Relaxed structures: Zn0.6875Cd0.3125Se/Zn0.5625Mg0.4375S0.3125Se0.5Te0.1875 on Zn0.875Cd0.125Se(001)

Each layer is strained to the substrate's lattice, and an alloy is one quasirandom cell.

Bulk Zn0.5625Mg0.4375S0.3125Se0.5Te0.1875, strained in its (001) plane (7 Mg, 5 S, 8 Se, 3 Te and 9 Zn atoms), relaxed in r2SCAN+rVV10:
32
Lattice="8.0695 0 0 0 8.0695 0 0 0 11.7076" pbc="T T T"
Mg 7.989 4.088 0.645
Zn 0.098 8.034 0.571
Zn 3.936 7.94 0.666
Mg 4.144 4.217 0.797
S 1.984 8.057 1.994
Se 1.983 4.045 2.143
Te 6.092 8.062 2.138
S 6.11 3.939 2.22
Mg 1.849 6.162 3.532
Mg 2.014 1.912 3.583
Zn 6.079 2.091 3.692
Mg 6.168 5.835 3.703
Se 4.087 1.958 5.123
Se 8.033 2.022 5.188
Te 3.974 6.089 5.214
Se 0.016 6.065 5.293
Zn 8.052 4.021 6.64
Zn 7.979 0.029 6.661
Zn 4.133 0.092 6.737
Mg 4.034 3.883 6.764
Se 1.993 0.05 8
S 6.084 0 8.078
Se 1.914 4.031 8.118
Se 6.14 4.077 8.18
Zn 6.147 1.932 9.408
Zn 1.901 2.003 9.424
Zn 6.08 6.187 9.548
Mg 2.017 6.107 9.606
Te 4.027 1.999 10.897
Se 8.062 1.968 10.902
S 4.119 6.102 10.922
S 8.009 6.117 10.934

A superlattice of the two layers (6 Cd, 12 Mg, 7 S, 36 Se, 5 Te and 30 Zn atoms), relaxed in r2SCAN:
96
Lattice="8.0695 0 0 0 8.0695 0 0 0 35.2589" pbc="T T T"
Zn 8.041 0.041 0.758
Zn 0.025 4.001 0.826
Cd 4.074 0.143 0.859
Zn 4.011 3.952 0.888
Se 1.883 0.021 2.282
Se 6.201 0.011 2.345
Se 2 3.991 2.286
Se 6.069 4.016 2.259
Zn 1.983 6.056 3.641
Zn 1.964 1.99 3.701
Zn 6.106 2.033 3.704
Zn 6.09 6.031 3.699
Se 4.03 1.918 5.003
Se 4.013 6.155 5.014
Se 0.031 6.032 5.142
Se 0.006 2.021 5.154
Zn 0.026 0 6.546
Zn 4.008 0.018 6.536
Zn 0.028 4.018 6.548
Cd 3.988 4.028 6.549
Se 6.049 8.06 7.894
Se 2.018 0.099 8.01
Se 6.161 4.032 7.985
Se 1.891 3.923 8.11
Zn 1.978 1.995 9.609
Cd 6.107 1.987 9.605
Cd 1.97 6.071 9.596
Cd 6.118 6.072 9.602
Se 3.937 2.115 11.07
Se 0.108 1.983 11.225
Se 4.045 5.929 11.174
Se 0.008 6.064 11.339
Cd 4.017 0.015 12.625
Zn 4.028 4 12.646
Zn 0.031 0.018 12.701
Zn 0.014 4 12.656
Se 2.029 4.025 14.07
Se 6.05 3.996 14.072
Se 6.142 8.057 14.146
Se 1.94 8.053 14.2
Zn 2.028 2.043 15.5
Zn 6.059 1.99 15.517
Zn 2.006 6.002 15.532
Zn 6.075 6.026 15.509
Se 0.02 2.008 16.889
Se 4.03 1.986 16.903
Se 0.005 6.031 16.949
Se 4.039 6.048 16.919
Zn 0.13 0.021 18.288
Zn 3.913 8.061 18.323
Mg 4.096 4.003 18.471
Mg 8.005 3.978 18.473
S 2.002 0.034 19.713
Te 6.077 0.027 19.803
S 6.058 3.906 19.937
Se 2.007 4 19.915
Mg 1.89 6.17 21.206
Mg 2.008 1.899 21.348
Mg 6.148 5.854 21.348
Zn 6.072 2.075 21.428
Se 4.085 1.957 22.863
Se 8.023 2.033 22.916
Se 0.013 6.078 22.935
Te 3.987 6.093 22.909
Zn 7.976 0.019 24.348
Zn 8.048 4.065 24.335
Zn 4.13 0.083 24.449
Mg 4.034 3.901 24.471
Se 1.986 0.044 25.697
Se 1.91 4.045 25.817
S 6.085 8.061 25.774
Se 6.139 4.089 25.88
Zn 6.145 1.93 27.089
Zn 1.896 2.006 27.11
Mg 2.011 6.116 27.303
Zn 6.075 6.192 27.256
Te 4.025 2.018 28.582
Se 8.056 1.952 28.586
S 4.108 6.129 28.619
S 8.006 6.137 28.629
Mg 7.97 4.086 29.986
Zn 0.088 8.04 30.001
Zn 3.933 7.971 30.07
Mg 4.134 4.242 30.18
S 1.984 8.068 31.412
Se 1.954 4.068 31.47
Te 6.077 0.018 31.573
S 6.118 3.971 31.574
Mg 1.995 1.972 32.927
Mg 1.85 6.14 32.905
Zn 6.079 2.152 33.086
Mg 6.214 5.831 33.094
Se 4.054 2.163 34.458
Se 8.055 2.042 34.567
Te 3.983 5.976 34.556
Se 0.05 6.04 34.705
